Relaxed structures from a DFT study of HCHO adsorbed on TiN(111), with a full layer of NH in the places of the next N

They can include metastable forms and reference structures, such as a clean host or a free molecule. Learned potentials proposed many of the starting structures, and made any amorphous part.

A slab (CH14N48O13Ti48), relaxed in r2SCAN+rVV10 with the first 48 atoms held:
124
Lattice="10.3475 0 0 -5.1737 8.9612 0 0 0 27" pbc="T T F"
O 1.725 0 5
O 6.898 0 5
O -0.862 1.494 5
O 4.311 1.494 5
O 1.725 2.987 5
O 6.898 2.987 5
O -0.862 4.481 5
O 4.311 4.481 5
O -3.449 5.974 5
O 1.725 5.974 5
O -0.862 7.468 5
O 4.311 7.468 5
Ti 3.449 0 5.95
Ti 8.623 0 5.95
Ti 0.862 1.494 5.95
Ti 6.036 1.494 5.95
Ti -1.725 2.987 5.95
Ti 3.449 2.987 5.95
Ti 0.862 4.481 5.95
Ti 6.036 4.481 5.95
Ti -1.725 5.974 5.95
Ti 3.449 5.974 5.95
Ti -4.311 7.468 5.95
Ti 0.862 7.468 5.95
N 0 0 7.17
N 5.174 0 7.17
N 2.587 1.494 7.17
N 7.761 1.494 7.17
N 0 2.987 7.17
N 5.174 2.987 7.17
N -2.587 4.481 7.17
N 2.587 4.481 7.17
N 0 5.974 7.17
N 5.174 5.974 7.17
N -2.587 7.468 7.17
N 2.587 7.468 7.17
Ti 1.725 0 8.389
Ti 6.898 0 8.389
Ti -0.862 1.494 8.389
Ti 4.311 1.494 8.389
Ti 1.725 2.987 8.389
Ti 6.898 2.987 8.389
Ti -0.862 4.481 8.389
Ti 4.311 4.481 8.389
Ti -3.449 5.974 8.389
Ti 1.725 5.974 8.389
Ti -0.862 7.468 8.389
Ti 4.311 7.468 8.389
N 3.449 0 9.61
N 8.623 0 9.611
N 0.862 1.493 9.61
N 6.036 1.494 9.611
N -1.725 2.987 9.611
N 3.45 2.988 9.61
N 0.863 4.482 9.611
N 6.036 4.481 9.611
N -1.724 5.974 9.61
N 3.449 5.975 9.612
N -4.312 7.467 9.611
N 0.863 7.468 9.611
Ti 5.172 0.002 10.833
Ti 10.346 -0.001 10.836
Ti 2.589 1.496 10.83
Ti 7.76 1.495 10.836
Ti 0.001 2.988 10.832
Ti 5.174 2.988 10.834
Ti -2.586 4.481 10.835
Ti 2.587 4.481 10.836
Ti 0 5.974 10.835
Ti 5.174 5.976 10.837
Ti -2.585 7.467 10.833
Ti 2.588 7.469 10.84
N 1.726 0 12.045
N 1.726 2.989 12.05
N 6.9 0.001 12.053
N 4.311 1.495 12.051
N 9.484 1.494 12.051
N 6.899 2.986 12.05
N -0.862 4.482 12.052
N 4.31 4.479 12.05
N -3.447 5.975 12.051
N 1.724 5.974 12.052
N -0.863 7.468 12.051
N 4.311 7.469 12.058
Ti 3.447 0.004 13.281
Ti 8.633 0.004 13.3
Ti 0.866 1.502 13.272
Ti 6.04 1.495 13.285
Ti -1.72 2.993 13.285
Ti 3.451 2.988 13.288
Ti 0.864 4.489 13.286
Ti 6.04 4.478 13.275
Ti -1.728 5.983 13.291
Ti 3.451 5.977 13.288
Ti -4.312 7.47 13.289
Ti 0.861 7.474 13.282
N 0.004 0.008 14.35
N 5.173 0.001 14.354
N 2.584 1.492 14.354
N 7.762 1.496 14.358
N 0.002 2.99 14.352
N 5.175 2.988 14.356
N 2.588 4.482 14.358
N 7.759 4.481 14.355
N 0 5.977 14.356
N 5.175 5.972 14.355
N -2.589 7.472 14.357
N 2.584 7.468 14.357
H 0.122 0.052 15.358
H 2.556 1.45 15.368
H 7.761 1.493 15.373
H 0.008 2.962 15.366
H 5.168 2.963 15.37
H 2.571 4.455 15.372
H 7.758 4.472 15.37
H 5.187 5.86 15.364
H -0.019 5.972 15.37
H -2.618 7.513 15.371
H 2.537 7.458 15.369
H -0.031 8.952 15.367
H 4.375 7.444 16.934
O -4.088 8.127 17.224
C 5.417 7.263 17.262
H 5.645 6.241 17.628

A slab (CH14N48O13Ti48), relaxed in r2SCAN+rVV10 with the first 48 atoms held:
124
Lattice="10.3475 0 0 -5.1737 8.9612 0 0 0 27" pbc="T T F"
O 1.725 0 5
O 6.898 0 5
O -0.862 1.494 5
O 4.311 1.494 5
O 1.725 2.987 5
O 6.898 2.987 5
O -0.862 4.481 5
O 4.311 4.481 5
O -3.449 5.974 5
O 1.725 5.974 5
O -0.862 7.468 5
O 4.311 7.468 5
Ti 3.449 0 5.95
Ti 8.623 0 5.95
Ti 0.862 1.494 5.95
Ti 6.036 1.494 5.95
Ti -1.725 2.987 5.95
Ti 3.449 2.987 5.95
Ti 0.862 4.481 5.95
Ti 6.036 4.481 5.95
Ti -1.725 5.974 5.95
Ti 3.449 5.974 5.95
Ti -4.311 7.468 5.95
Ti 0.862 7.468 5.95
N 0 0 7.17
N 5.174 0 7.17
N 2.587 1.494 7.17
N 7.761 1.494 7.17
N 0 2.987 7.17
N 5.174 2.987 7.17
N -2.587 4.481 7.17
N 2.587 4.481 7.17
N 0 5.974 7.17
N 5.174 5.974 7.17
N -2.587 7.468 7.17
N 2.587 7.468 7.17
Ti 1.725 0 8.389
Ti 6.898 0 8.389
Ti -0.862 1.494 8.389
Ti 4.311 1.494 8.389
Ti 1.725 2.987 8.389
Ti 6.898 2.987 8.389
Ti -0.862 4.481 8.389
Ti 4.311 4.481 8.389
Ti -3.449 5.974 8.389
Ti 1.725 5.974 8.389
Ti -0.862 7.468 8.389
Ti 4.311 7.468 8.389
N 3.45 0.001 9.611
N 8.623 0 9.611
N 0.862 1.494 9.611
N 6.036 1.494 9.611
N -1.724 2.987 9.611
N 3.449 2.987 9.611
N 0.862 4.481 9.612
N 6.037 4.481 9.61
N -1.724 5.974 9.611
N 3.448 5.974 9.61
N -4.311 7.468 9.61
N 0.862 7.468 9.611
Ti 0.001 -0.001 10.833
Ti 5.174 0.002 10.836
Ti 2.588 1.495 10.835
Ti 7.761 1.494 10.836
Ti 0 2.988 10.839
Ti 5.174 2.989 10.832
Ti -2.584 4.481 10.835
Ti 2.588 4.482 10.835
Ti -0.001 5.975 10.838
Ti 5.172 5.976 10.83
Ti -2.585 7.47 10.833
Ti 2.587 7.468 10.835
N 4.311 4.481 12.05
N -3.449 5.975 12.046
N 1.728 5.974 12.05
N 1.725 0.001 12.051
N 6.899 0.001 12.051
N -0.863 1.495 12.053
N 4.311 1.493 12.052
N 1.726 2.987 12.052
N 6.899 2.986 12.05
N -0.863 4.48 12.056
N -0.863 7.469 12.053
N 4.311 7.468 12.051
Ti 8.625 0.007 13.285
Ti 0.863 1.494 13.284
Ti 6.035 1.5 13.285
Ti -1.726 2.998 13.297
Ti 3.448 2.988 13.285
Ti 0.866 4.484 13.284
Ti 6.034 4.485 13.273
Ti -1.72 5.977 13.291
Ti 3.453 5.979 13.289
Ti -4.309 7.468 13.279
Ti 0.868 7.475 13.278
Ti -1.725 8.958 13.292
N 0 0 14.353
N 5.175 0 14.355
N 2.586 1.493 14.356
N 7.759 1.495 14.357
N 0.002 2.986 14.356
N 5.173 2.989 14.353
N 2.586 4.482 14.358
N 7.756 4.481 14.352
N 0.003 5.977 14.354
N 5.178 5.974 14.354
N -2.589 7.466 14.355
N 2.586 7.469 14.356
H 2.583 1.473 15.37
H 7.749 1.488 15.372
H 0.009 2.956 15.37
H 5.177 2.999 15.367
H 2.602 4.468 15.372
H 7.654 4.538 15.36
H 0.082 6.004 15.366
H 5.216 5.963 15.368
H -2.642 7.413 15.368
H 2.598 7.466 15.371
H 5.182 8.93 15.367
H -0.005 8.958 15.37
H -0.863 4.721 17.091
O -2.497 5.913 17.207
C -1.307 5.72 17.274
H -0.596 6.534 17.523

A slab (CH14N48O13Ti48), relaxed in r2SCAN+rVV10 with the first 48 atoms held:
124
Lattice="10.3475 0 0 -5.1737 8.9612 0 0 0 27" pbc="T T F"
O 1.725 0 5
O 6.898 0 5
O -0.862 1.494 5
O 4.311 1.494 5
O 1.725 2.987 5
O 6.898 2.987 5
O -0.862 4.481 5
O 4.311 4.481 5
O -3.449 5.974 5
O 1.725 5.974 5
O -0.862 7.468 5
O 4.311 7.468 5
Ti 3.449 0 5.95
Ti 8.623 0 5.95
Ti 0.862 1.494 5.95
Ti 6.036 1.494 5.95
Ti -1.725 2.987 5.95
Ti 3.449 2.987 5.95
Ti 0.862 4.481 5.95
Ti 6.036 4.481 5.95
Ti -1.725 5.974 5.95
Ti 3.449 5.974 5.95
Ti -4.311 7.468 5.95
Ti 0.862 7.468 5.95
N 0 0 7.17
N 5.174 0 7.17
N 2.587 1.494 7.17
N 7.761 1.494 7.17
N 0 2.987 7.17
N 5.174 2.987 7.17
N -2.587 4.481 7.17
N 2.587 4.481 7.17
N 0 5.974 7.17
N 5.174 5.974 7.17
N -2.587 7.468 7.17
N 2.587 7.468 7.17
Ti 1.725 0 8.389
Ti 6.898 0 8.389
Ti -0.862 1.494 8.389
Ti 4.311 1.494 8.389
Ti 1.725 2.987 8.389
Ti 6.898 2.987 8.389
Ti -0.862 4.481 8.389
Ti 4.311 4.481 8.389
Ti -3.449 5.974 8.389
Ti 1.725 5.974 8.389
Ti -0.862 7.468 8.389
Ti 4.311 7.468 8.389
N 3.449 0.001 9.612
N 8.623 0 9.61
N 0.863 1.494 9.612
N 6.036 1.494 9.611
N -1.724 2.987 9.611
N 3.449 2.987 9.612
N 0.862 4.48 9.611
N 6.036 4.481 9.609
N -1.725 5.975 9.61
N 3.449 5.975 9.609
N -4.311 7.468 9.611
N 0.861 7.469 9.611
Ti 0.002 0.003 10.837
Ti 5.174 0.003 10.837
Ti 2.587 1.493 10.841
Ti 7.761 1.493 10.834
Ti 0.002 2.989 10.837
Ti 5.177 2.989 10.834
Ti -2.587 4.48 10.832
Ti 2.587 4.484 10.834
Ti -0.001 5.974 10.834
Ti 5.172 5.971 10.831
Ti -2.585 7.471 10.838
Ti 2.586 7.468 10.832
N 4.313 4.483 12.05
N 6.898 5.972 12.045
N 4.31 7.467 12.045
N 1.726 0.003 12.059
N 6.897 0.001 12.05
N -0.861 1.495 12.054
N 4.312 1.491 12.053
N 1.722 2.987 12.053
N 6.898 2.988 12.051
N -0.862 4.48 12.05
N 1.725 5.974 12.051
N -0.862 7.47 12.054
Ti 8.618 0.006 13.278
Ti 0.861 1.492 13.305
Ti 6.033 1.501 13.287
Ti -1.725 2.99 13.282
Ti 3.455 2.998 13.268
Ti 0.87 4.482 13.287
Ti 6.039 4.49 13.286
Ti -1.717 5.973 13.278
Ti 3.456 5.982 13.286
Ti -4.309 7.472 13.272
Ti 0.865 7.469 13.282
Ti -1.726 8.959 13.305
N 5.175 0.001 14.361
N 2.588 1.496 14.36
N 7.758 1.495 14.354
N 0 2.988 14.361
N 5.172 2.99 14.354
N -2.586 4.484 14.356
N 2.59 4.481 14.354
N 0.002 5.972 14.354
N 5.177 5.98 14.356
N -2.586 7.459 14.35
N 2.589 7.47 14.356
N 5.165 8.958 14.35
H 7.759 1.481 15.368
H 2.66 1.62 15.363
H -0.029 3.001 15.375
H 5.178 3.004 15.369
H 2.599 4.492 15.369
H 7.749 4.481 15.37
H -0.01 5.966 15.368
H 5.195 6.012 15.371
H -2.645 7.349 15.356
H 2.593 7.459 15.37
H 0.027 8.943 15.375
H 5.098 8.852 15.356
H 2.87 0.102 17.088
H 1.244 1.047 17.097
C 1.764 0.069 17.162
O -4.01 7.997 17.304

A slab (CH14N48O13Ti48), relaxed in r2SCAN+rVV10 with the first 48 atoms held:
124
Lattice="10.3475 0 0 -5.1737 8.9612 0 0 0 27" pbc="T T F"
O 1.725 0 5
O 6.898 0 5
O -0.862 1.494 5
O 4.311 1.494 5
O 1.725 2.987 5
O 6.898 2.987 5
O -0.862 4.481 5
O 4.311 4.481 5
O -3.449 5.974 5
O 1.725 5.974 5
O -0.862 7.468 5
O 4.311 7.468 5
Ti 3.449 0 5.95
Ti 8.623 0 5.95
Ti 0.862 1.494 5.95
Ti 6.036 1.494 5.95
Ti -1.725 2.987 5.95
Ti 3.449 2.987 5.95
Ti 0.862 4.481 5.95
Ti 6.036 4.481 5.95
Ti -1.725 5.974 5.95
Ti 3.449 5.974 5.95
Ti -4.311 7.468 5.95
Ti 0.862 7.468 5.95
N 0 0 7.17
N 5.174 0 7.17
N 2.587 1.494 7.17
N 7.761 1.494 7.17
N 0 2.987 7.17
N 5.174 2.987 7.17
N -2.587 4.481 7.17
N 2.587 4.481 7.17
N 0 5.974 7.17
N 5.174 5.974 7.17
N -2.587 7.468 7.17
N 2.587 7.468 7.17
Ti 1.725 0 8.389
Ti 6.898 0 8.389
Ti -0.862 1.494 8.389
Ti 4.311 1.494 8.389
Ti 1.725 2.987 8.389
Ti 6.898 2.987 8.389
Ti -0.862 4.481 8.389
Ti 4.311 4.481 8.389
Ti -3.449 5.974 8.389
Ti 1.725 5.974 8.389
Ti -0.862 7.468 8.389
Ti 4.311 7.468 8.389
N 3.449 0 9.611
N 8.623 0 9.61
N 0.863 1.494 9.611
N 6.036 1.494 9.611
N -1.724 2.988 9.611
N 3.449 2.987 9.611
N 0.862 4.481 9.61
N 6.036 4.481 9.611
N -1.725 5.974 9.612
N 3.45 5.975 9.61
N -4.311 7.468 9.611
N 0.862 7.468 9.61
Ti 0.001 0.002 10.834
Ti 5.174 0.001 10.835
Ti 2.587 1.495 10.836
Ti 7.762 1.493 10.832
Ti 0.001 2.989 10.835
Ti 5.174 2.987 10.836
Ti -2.587 4.481 10.839
Ti 2.587 4.483 10.832
Ti 0.001 5.976 10.835
Ti 5.176 5.975 10.835
Ti -2.587 7.468 10.838
Ti 2.585 7.469 10.83
N 1.724 5.975 12.05
N -0.859 7.468 12.05
N 4.312 7.469 12.046
N 1.724 0.002 12.053
N 6.898 0 12.05
N -0.862 1.495 12.051
N 4.312 1.495 12.051
N 1.724 2.987 12.052
N 6.897 2.989 12.053
N -0.861 4.481 12.052
N 4.312 4.48 12.051
N -3.45 5.974 12.056
Ti 3.455 0.008 13.278
Ti 8.625 0.001 13.278
Ti 0.862 1.491 13.292
Ti 6.038 1.501 13.285
Ti -1.724 2.988 13.284
Ti 3.449 2.993 13.286
Ti 0.862 4.482 13.285
Ti 6.035 4.492 13.297
Ti -1.721 5.977 13.284
Ti 3.448 5.979 13.274
Ti -4.306 7.471 13.291
Ti 0.866 7.472 13.289
N 5.173 0.002 14.357
N 10.345 -0.001 14.355
N 2.589 1.495 14.355
N 7.761 1.494 14.353
N -0.001 2.987 14.356
N 5.172 2.989 14.357
N -2.585 4.481 14.356
N 2.586 4.483 14.353
N 0 5.976 14.358
N 5.169 5.975 14.352
N -2.584 7.471 14.354
N 2.591 7.468 14.354
H 2.582 1.492 15.37
H 7.769 1.463 15.367
H -0.005 2.968 15.37
H 5.163 2.983 15.372
H 2.59 4.493 15.367
H 7.767 4.452 15.37
H 0.015 5.962 15.372
H 5.07 6.03 15.361
H -2.504 7.49 15.366
H 2.63 7.457 15.368
H 5.113 8.908 15.367
H 0.012 8.959 15.371
H -3.453 6.269 17.131
O 5.248 7.446 17.205
C -3.908 7.269 17.277
H -3.206 8.099 17.495

A slab (CH14N48O13Ti48), relaxed in rev-vdW-DF2 with the first 48 atoms held:
124
Lattice="10.362 0 0 -5.181 8.9737 0 0 0 27.0378" pbc="T T F"
O 1.727 0 5.007
O 6.908 0 5.007
O -0.863 1.496 5.007
O 4.317 1.496 5.007
O 1.727 2.991 5.007
O 6.908 2.991 5.007
O -0.863 4.487 5.007
O 4.317 4.487 5.007
O -3.454 5.982 5.007
O 1.727 5.982 5.007
O -0.863 7.479 5.007
O 4.317 7.479 5.007
Ti 3.454 0 5.958
Ti 8.635 0 5.958
Ti 0.863 1.496 5.958
Ti 6.045 1.496 5.958
Ti -1.727 2.991 5.958
Ti 3.454 2.991 5.958
Ti 0.863 4.487 5.958
Ti 6.045 4.487 5.958
Ti -1.727 5.982 5.958
Ti 3.454 5.982 5.958
Ti -4.317 7.479 5.958
Ti 0.863 7.479 5.958
N 0 0 7.18
N 5.181 0 7.18
N 2.591 1.496 7.18
N 7.772 1.496 7.18
N 0 2.991 7.18
N 5.181 2.991 7.18
N -2.591 4.487 7.18
N 2.591 4.487 7.18
N 0 5.982 7.18
N 5.181 5.982 7.18
N -2.591 7.479 7.18
N 2.591 7.479 7.18
Ti 1.727 0 8.401
Ti 6.908 0 8.401
Ti -0.863 1.496 8.401
Ti 4.317 1.496 8.401
Ti 1.727 2.991 8.401
Ti 6.908 2.991 8.401
Ti -0.863 4.487 8.401
Ti 4.317 4.487 8.401
Ti -3.454 5.982 8.401
Ti 1.727 5.982 8.401
Ti -0.863 7.479 8.401
Ti 4.317 7.479 8.401
N 3.455 0.001 9.624
N 8.635 0.001 9.624
N 0.864 1.496 9.624
N 6.045 1.496 9.624
N -1.726 2.992 9.624
N 3.454 2.992 9.624
N 0.864 4.487 9.624
N 6.045 4.487 9.623
N -1.726 5.983 9.623
N 3.453 5.983 9.623
N -4.317 7.479 9.623
N 0.863 7.479 9.624
Ti 0.001 0 10.849
Ti 5.182 2.995 10.849
Ti -2.589 4.487 10.849
Ti 5.179 5.984 10.847
Ti -2.589 7.481 10.849
Ti 5.182 0.002 10.852
Ti 2.592 1.497 10.851
Ti 7.774 1.497 10.851
Ti 0.001 2.992 10.853
Ti 2.591 4.489 10.851
Ti 0.001 5.984 10.85
Ti 2.591 7.48 10.851
N 1.728 0.002 12.067
N 6.909 0.001 12.068
N -0.864 1.498 12.069
N 4.317 1.495 12.069
N 1.728 2.991 12.067
N 6.909 2.992 12.068
N -0.864 4.486 12.068
N 4.318 4.488 12.067
N -3.454 5.983 12.061
N 1.73 5.983 12.066
N -0.864 7.481 12.068
N 4.318 7.479 12.067
Ti 8.636 0.005 13.302
Ti 0.863 1.498 13.3
Ti 6.044 1.5 13.3
Ti -1.729 3.002 13.31
Ti 3.455 2.993 13.301
Ti 0.867 4.491 13.298
Ti 6.047 4.491 13.295
Ti -1.722 5.986 13.295
Ti 3.459 5.986 13.303
Ti -4.315 7.48 13.295
Ti 0.867 7.481 13.299
Ti -1.729 8.97 13.31
N 0 0.001 14.379
N 5.182 0 14.382
N 2.589 1.496 14.382
N 7.77 1.497 14.383
N 0.002 2.994 14.382
N 5.181 2.992 14.379
N -2.592 4.49 14.378
N 2.591 4.488 14.383
N 0.002 5.984 14.377
N 5.186 5.984 14.38
N -2.593 7.477 14.378
N 2.591 7.479 14.383
H 5.18 -0.001 15.406
H 2.584 1.48 15.406
H 7.764 1.498 15.406
H -0.001 2.98 15.406
H 5.19 3.003 15.403
H 2.598 4.479 15.406
H 7.724 4.555 15.4
H 0.023 5.975 15.403
H 5.22 5.976 15.404
H -2.638 7.399 15.399
H 2.598 7.473 15.406
H 5.191 8.948 15.403
O -2.371 5.993 17.237
C -1.173 5.99 17.459
H -0.596 5.042 17.574
H -0.591 6.937 17.569

A slab (CH14N48O13Ti48), relaxed in vdW-DF2 with the first 48 atoms held:
124
Lattice="10.6041 0 0 -5.3021 9.1834 0 0 0 27.6696" pbc="T T F"
O 1.768 0 5.124
O 7.069 0 5.124
O -0.883 1.531 5.124
O 4.418 1.531 5.124
O 1.768 3.061 5.124
O 7.069 3.061 5.124
O -0.883 4.592 5.124
O 4.418 4.592 5.124
O -3.535 6.122 5.124
O 1.768 6.122 5.124
O -0.883 7.653 5.124
O 4.418 7.653 5.124
Ti 3.534 0 6.098
Ti 8.837 0 6.098
Ti 0.883 1.531 6.098
Ti 6.186 1.531 6.098
Ti -1.768 3.061 6.098
Ti 3.534 3.061 6.098
Ti 0.883 4.592 6.098
Ti 6.186 4.592 6.098
Ti -1.768 6.122 6.098
Ti 3.534 6.122 6.098
Ti -4.418 7.653 6.098
Ti 0.883 7.653 6.098
N 0 0 7.348
N 5.302 0 7.348
N 2.651 1.531 7.348
N 7.953 1.531 7.348
N 0 3.061 7.348
N 5.302 3.061 7.348
N -2.651 4.592 7.348
N 2.651 4.592 7.348
N 0 6.122 7.348
N 5.302 6.122 7.348
N -2.651 7.653 7.348
N 2.651 7.653 7.348
Ti 1.768 0 8.597
Ti 7.069 0 8.597
Ti -0.883 1.531 8.597
Ti 4.418 1.531 8.597
Ti 1.768 3.061 8.597
Ti 7.069 3.061 8.597
Ti -0.883 4.592 8.597
Ti 4.418 4.592 8.597
Ti -3.535 6.122 8.597
Ti 1.768 6.122 8.597
Ti -0.883 7.653 8.597
Ti 4.418 7.653 8.597
N 3.535 0.001 9.848
N 8.836 0 9.848
N 0.884 1.531 9.848
N 6.186 1.531 9.848
N -1.767 3.061 9.848
N 3.534 3.062 9.848
N 0.883 4.592 9.848
N 6.186 4.592 9.847
N -1.767 6.123 9.847
N 3.534 6.123 9.847
N -4.418 7.653 9.846
N 0.883 7.654 9.848
Ti 0.001 -0.001 11.101
Ti 5.303 0.002 11.105
Ti 2.653 1.532 11.104
Ti 7.955 1.532 11.104
Ti 0 3.062 11.105
Ti 5.303 3.065 11.101
Ti -2.649 4.591 11.102
Ti 2.651 4.593 11.103
Ti 0.001 6.124 11.102
Ti 5.3 6.124 11.099
Ti -2.65 7.656 11.101
Ti 2.651 7.654 11.103
N 1.768 0.001 12.346
N 7.07 0.001 12.346
N -0.884 1.532 12.348
N 4.418 1.53 12.348
N 1.768 3.061 12.346
N 7.07 3.061 12.346
N -0.884 4.591 12.347
N 4.418 4.592 12.345
N -3.536 6.123 12.339
N 1.77 6.123 12.345
N -0.884 7.655 12.346
N 4.418 7.653 12.345
Ti 8.838 0.005 13.616
Ti 0.882 1.533 13.615
Ti 6.185 1.535 13.615
Ti -1.769 3.071 13.627
Ti 3.535 3.062 13.616
Ti 0.887 4.595 13.613
Ti 6.188 4.596 13.61
Ti -1.763 6.125 13.61
Ti 3.54 6.126 13.618
Ti -4.416 7.655 13.61
Ti 0.887 7.656 13.613
Ti -1.769 9.18 13.626
N -0.001 0 14.692
N 5.303 -0.001 14.696
N 2.65 1.53 14.695
N 7.952 1.531 14.696
N 0.001 3.063 14.696
N 5.302 3.062 14.692
N 2.651 4.592 14.695
N 7.95 4.594 14.691
N 0.002 6.123 14.691
N 5.306 6.123 14.693
N -2.654 7.651 14.691
N 2.651 7.653 14.695
H 5.303 0 15.715
H 2.645 1.521 15.715
H 7.946 1.531 15.715
H 0.002 3.052 15.715
H 5.309 3.072 15.711
H 2.657 4.588 15.715
H 7.907 4.647 15.708
H 0.022 6.119 15.712
H 5.337 6.118 15.712
H -2.694 7.591 15.708
H 2.657 7.649 15.715
H 5.31 9.164 15.711
O -2.47 6.123 17.623
C -1.273 6.1 17.868
H -0.716 5.151 17.975
H -0.684 7.027 17.997
